Relaxed structures from a DFT study of a free-standing (001) film of 6 cation layers cut from monoclinic (P21/c) Hf0.5Zr0.5O2; Hf and Zr in alternate planes, with 4 H2O taken up on each face per 27 Å² cell

They can include metastable forms, forms that only their symmetry keeps from distorting, and reference structures, such as a clean host or a free molecule. Many lattices were held, and may come from another functional. Learned potentials proposed many of the starting structures, and made any amorphous part.

A film (16 H, 6 Hf, 32 O and 6 Zr atoms), relaxed in r2SCAN+rVV10:
60
Lattice="5.1087 0 0 0 5.2076 0 0 0 35.3" pbc="T T F"
H 5.086 1.158 7.024
O 4.963 0.435 7.646
H 0.738 0.352 8.107
H 2.84 0.436 8.48
O 2.107 0.475 9.107
H 4.577 1.174 9.235
H 1.574 2.087 9.151
O 1.027 2.917 9.203
H 1.654 3.661 9.201
H 4.124 3.821 9.185
O 3.752 3.751 10.07
O 4.51 1.145 10.206
H 0.433 0.052 10.755
Hf 2.889 0.189 11.158
O 0.963 4.646 11.329
Zr 0.016 2.771 11.474
O 1.833 1.884 11.683
O 3.52 3.945 12.524
O 4.056 1.246 12.652
O 0.675 3.252 13.535
Hf 2.505 2.38 13.683
Zr 4.764 4.957 14.074
O 1.442 0.716 14.266
O 3.159 3.824 15.087
O 3.675 1.314 15.25
O 0.344 4.408 16.046
Hf 2.132 0.174 16.247
Zr 4.346 2.782 16.667
O 1.011 1.775 16.881
O 2.757 3.92 17.66
O 3.266 1.223 17.85
O 5.057 3.366 18.626
Hf 1.718 2.364 18.838
Zr 3.927 4.961 19.267
O 0.581 0.787 19.499
O 2.345 3.833 20.243
O 2.851 1.323 20.447
O 4.637 4.381 21.233
Hf 1.294 0.193 21.433
Zr 3.521 2.775 21.865
O 0.169 1.774 22.106
O 1.93 3.895 22.807
O 2.42 1.188 23.05
O 4.189 3.349 23.88
Hf 0.9 2.43 24.056
Zr 3.002 4.933 24.485
O 4.893 0.754 24.709
H 0.369 0.027 25.059
O 1.434 3.962 25.307
O 2.148 1.438 25.609
H 2.823 2.042 25.941
O 3.758 4.458 26.626
H 1.129 1.056 26.972
H 1.316 3.643 26.964
H 4.338 5.121 27.069
H 3.063 4.176 27.268
O 0.519 0.925 27.737
O 1.546 3.575 27.929
H 0.558 1.793 28.169
H 1.186 4.41 28.276

A film (16 H, 6 Hf, 32 O and 6 Zr atoms), relaxed in r2SCAN+rVV10:
60
Lattice="5.1087 0 0 0 5.2076 0 0 0 35.4" pbc="T T F"
H 4.194 1.242 7.021
O 4.192 0.595 7.731
H 3.269 0.599 8.135
H 1.471 5.113 8.916
O 2.106 0.554 9.241
H 1.404 1.978 9.214
H 4.536 1.165 9.315
H 4.094 3.901 9.269
O 1.148 2.935 9.409
H 2.035 3.275 9.659
O 3.722 3.753 10.147
O 4.508 1.155 10.298
H 0.435 0.069 10.876
Hf 2.889 0.219 11.267
O 0.957 4.665 11.46
Zr 0.025 2.78 11.572
O 1.842 1.904 11.81
O 3.528 3.963 12.617
O 4.067 1.268 12.754
O 0.68 3.264 13.647
Hf 2.517 2.403 13.795
Zr 4.782 4.975 14.172
O 1.458 0.734 14.37
O 3.175 3.85 15.189
O 3.689 1.337 15.354
O 0.359 4.432 16.149
Hf 2.148 0.196 16.351
Zr 4.362 2.806 16.769
O 1.026 1.799 16.983
O 2.771 3.941 17.763
O 3.281 1.245 17.954
O 5.071 3.389 18.729
Hf 1.731 2.385 18.94
Zr 3.939 4.981 19.371
O 0.592 0.81 19.603
O 2.356 3.854 20.346
O 2.862 1.344 20.551
O 4.648 4.402 21.337
Hf 1.304 0.215 21.537
Zr 3.53 2.797 21.968
O 0.178 1.796 22.209
O 1.939 3.917 22.91
O 2.429 1.21 23.154
O 4.197 3.37 23.984
Hf 0.908 2.452 24.16
Zr 3.01 4.954 24.587
O 4.9 0.777 24.815
H 0.377 0.051 25.165
O 1.442 3.984 25.41
O 2.155 1.459 25.713
H 2.83 2.063 26.045
O 3.765 4.479 26.73
H 1.135 1.082 27.075
H 1.321 3.667 27.067
H 4.343 5.143 27.173
H 3.069 4.198 27.372
O 0.524 0.95 27.84
O 1.551 3.6 28.032
H 0.564 1.818 28.273
H 1.191 4.435 28.379

A film (16 H, 6 Hf, 32 O and 6 Zr atoms), relaxed in r2SCAN+rVV10:
60
Lattice="5.1087 0 0 0 5.2076 0 0 0 35.2" pbc="T T F"
H 5.091 4.449 7.02
O 4.905 5.15 7.651
H 0.658 0.079 8.13
H 2.781 0.42 8.37
O 2.083 0.498 9.031
H 4.447 1.43 9.145
H 1.532 2.003 9.054
O 1.08 2.897 9.139
H 4.177 4.049 9.105
H 1.814 3.53 9.202
O 3.771 3.811 9.956
O 4.482 1.214 10.08
H 0.459 0.065 10.596
Hf 2.893 0.223 11.064
O 0.955 4.695 11.222
Zr 0.023 2.812 11.371
O 1.837 1.921 11.594
O 3.521 3.978 12.427
O 4.068 1.281 12.548
O 0.684 3.297 13.431
Hf 2.512 2.416 13.584
Zr 4.769 4.995 13.975
O 1.447 0.755 14.169
O 3.165 3.862 14.99
O 3.68 1.353 15.15
O 0.35 4.446 15.948
Hf 2.138 0.212 16.148
Zr 4.35 2.822 16.57
O 1.014 1.812 16.782
O 2.76 3.957 17.563
O 3.27 1.259 17.751
O 5.06 3.403 18.528
Hf 1.72 2.398 18.74
Zr 3.929 4.995 19.169
O 0.583 0.822 19.402
O 2.347 3.866 20.145
O 2.853 1.356 20.35
O 4.639 4.413 21.135
Hf 1.296 0.224 21.336
Zr 3.522 2.807 21.767
O 0.17 1.805 22.008
O 1.931 3.925 22.71
O 2.421 1.217 22.953
O 4.189 3.378 23.783
Hf 0.9 2.458 23.959
Zr 3.001 4.961 24.387
O 4.892 0.784 24.614
H 0.368 0.057 24.964
O 1.434 3.99 25.21
O 2.147 1.465 25.513
H 2.822 2.068 25.845
O 3.758 4.482 26.529
H 1.128 1.082 26.875
H 1.314 3.667 26.868
H 4.337 5.145 26.973
H 3.062 4.2 27.171
O 0.518 0.949 27.64
O 1.544 3.599 27.833
H 0.557 1.818 28.073
H 1.185 4.434 28.18
